Relaxed structures: In0.3125Ga0.6875As0.4375P0.5625/In0.5Al0.5P on GaAs(001)

Each layer is strained to the substrate's lattice, and an alloy is one quasirandom cell.

A superlattice of the two layers (Al12As11Ga15In21P37), relaxed in r2SCAN:
96
Lattice="7.9917 0 0 0 7.9917 0 0 0 34.104" pbc="T T T"
Ga 7.953 3.989 0.621
In 7.983 7.986 0.614
Ga 4.036 3.998 0.714
Ga 4.004 7.982 0.666
P 1.963 4.025 1.896
P 2.082 7.964 2.001
P 6.036 3.92 2.052
As 5.918 0.089 2.172
In 1.984 2.033 3.436
In 1.952 5.959 3.506
Ga 6.014 2.089 3.556
In 6.051 5.922 3.601
As 4.052 2.122 4.984
As 7.944 2.002 5.067
As 3.967 5.894 5.09
P 0.04 5.995 5.153
In 3.963 0.038 6.515
Ga 0.046 4.033 6.471
Ga 3.945 3.982 6.522
Ga 0.036 7.956 6.484
P 1.99 3.992 7.85
As 5.995 4.006 7.851
P 1.888 7.987 7.955
As 6.101 7.977 7.968
Ga 1.937 2.032 9.196
Ga 1.986 5.95 9.243
Ga 6.05 2.033 9.274
Ga 5.997 5.952 9.321
As 3.972 1.99 10.582
P 0.02 2.114 10.565
P 0.007 5.872 10.586
P 3.984 5.981 10.61
In 0.031 0.01 11.946
Ga 0.001 3.979 11.993
Ga 3.991 4.018 11.968
Ga 3.959 7.947 11.967
P 5.977 3.922 13.31
P 2.009 3.996 13.267
As 5.903 0.074 13.429
P 2.091 7.977 13.373
In 2.049 2.026 14.838
Ga 5.95 2.08 14.807
In 1.997 5.952 14.85
In 6.001 5.916 14.869
As 7.884 2.102 16.282
As 4.113 2.024 16.417
P 0.007 5.894 16.376
As 3.994 5.984 16.483
Al 4.037 0.011 17.823
Al 4.023 3.997 17.848
Al 7.964 4.028 17.779
In 7.949 7.973 17.793
P 2.101 0.026 19.149
P 1.983 3.975 19.054
P 6.008 4.094 19.161
P 5.886 7.904 19.277
In 2.035 5.965 20.616
Al 5.966 5.963 20.626
In 2.028 2.033 20.661
In 5.97 2.038 20.656
P 7.889 5.994 21.979
P 0.002 1.995 22.13
P 4.11 5.879 22.092
P 4 2.105 22.228
Al 4.028 4.032 23.57
In 7.955 4.04 23.579
In 4.031 7.95 23.569
In 7.953 7.945 23.578
P 2.107 4.113 24.936
P 5.878 4 25.05
P 1.997 7.884 25.05
P 5.991 0 25.164
In 2.033 2.035 26.399
Al 5.961 2.03 26.405
Al 2.03 5.963 26.39
Al 5.962 5.966 26.396
P 7.99 5.875 27.641
P 3.997 5.999 27.749
P 7.883 2.108 27.762
P 4.109 1.99 27.871
Al 4.024 4.033 29.094
Al 7.955 4.033 29.118
In 7.957 7.949 29.108
Al 4.026 7.951 29.133
P 2.011 4.012 30.335
P 5.968 4.12 30.458
P 2.095 7.98 30.471
P 5.891 7.871 30.579
In 2.051 2.049 31.912
In 5.946 2.035 31.909
In 2.042 5.946 31.963
Al 5.955 5.955 31.959
P 0 2.099 33.347
P 7.883 5.885 33.312
P 4.001 2.015 33.511
P 4.111 5.968 33.458
